Relaxed structures: ZrO

In ZrO, every O atom was replaced by N, S or Se. Each began in the structure of ZrO, and the atoms and the lattice relaxed within its symmetry.

ZrO (P-62m), relaxed in MS0 (VASP):
{"group": "P-62m", "cell": {"a": 5.288, "c": 3.195}, "sites": [["O", "3f", 0, 0.4048, 0], ["Zr", "1a", 0, 0, 0], ["Zr", "2d", "1/3", "2/3", 0.5]]}

ZrS (P-62m), relaxed in r2SCAN (VASP):
{"group": "P-62m", "cell": {"a": 6.336, "c": 3.422}, "sites": [["S", "3f", 0, 0.3901, 0], ["Zr", "1a", 0, 0, 0], ["Zr", "2d", "1/3", "2/3", 0.5]]}

ZrS (P-62m), relaxed in PBEsol (VASP):
{"group": "P-62m", "cell": {"a": 6.266, "c": 3.389}, "sites": [["S", "3f", 0, 0.3915, 0], ["Zr", "1a", 0, 0, 0], ["Zr", "2d", "1/3", "2/3", 0.5]]}

ZrS (P-62m), relaxed in MS0 (VASP):
{"group": "P-62m", "cell": {"a": 6.342, "c": 3.419}, "sites": [["S", "3f", 0, 0.3895, 0], ["Zr", "1a", 0, 0, 0], ["Zr", "2d", "1/3", "2/3", 0.5]]}

ZrSe (P-62m), unstable to distortion according to a learned potential, relaxed in r2SCAN (VASP):
{"group": "P-62m", "cell": {"a": 6.672, "c": 3.533}, "sites": [["Se", "3f", 0, 0.3876, 0], ["Zr", "1a", 0, 0, 0], ["Zr", "2d", "1/3", "2/3", 0.5]]}

ZrSe (P-62m), unstable to distortion according to a learned potential, relaxed in PBEsol (VASP):
{"group": "P-62m", "cell": {"a": 6.604, "c": 3.497}, "sites": [["Se", "3f", 0, 0.3888, 0], ["Zr", "1a", 0, 0, 0], ["Zr", "2d", "1/3", "2/3", 0.5]]}

ZrSe (P-62m), unstable to distortion according to a learned potential, relaxed in MS0 (VASP):
{"group": "P-62m", "cell": {"a": 6.666, "c": 3.524}, "sites": [["Se", "3f", 0, 0.3875, 0], ["Zr", "1a", 0, 0, 0], ["Zr", "2d", "1/3", "2/3", 0.5]]}

ZrN (P-62m), held on the lattice of ZrO, relaxed in r2SCAN (VASP):
{"group": "P-62m", "cell": {"a": 5.285, "c": 3.195}, "sites": [["N", "3f", 0, 0.4139, 0], ["Zr", "1a", 0, 0, 0], ["Zr", "2d", "1/3", "2/3", 0.5]]}

ZrN (P-62m), held on the lattice of ZrO, relaxed in PBEsol (VASP):
{"group": "P-62m", "cell": {"a": 5.254, "c": 3.165}, "sites": [["N", "3f", 0, 0.4136, 0], ["Zr", "1a", 0, 0, 0], ["Zr", "2d", "1/3", "2/3", 0.5]]}

ZrN (P-62m), held on the lattice of ZrO, relaxed in MS0 (VASP):
{"group": "P-62m", "cell": {"a": 5.287, "c": 3.196}, "sites": [["N", "3f", 0, 0.4117, 0], ["Zr", "1a", 0, 0, 0], ["Zr", "2d", "1/3", "2/3", 0.5]]}
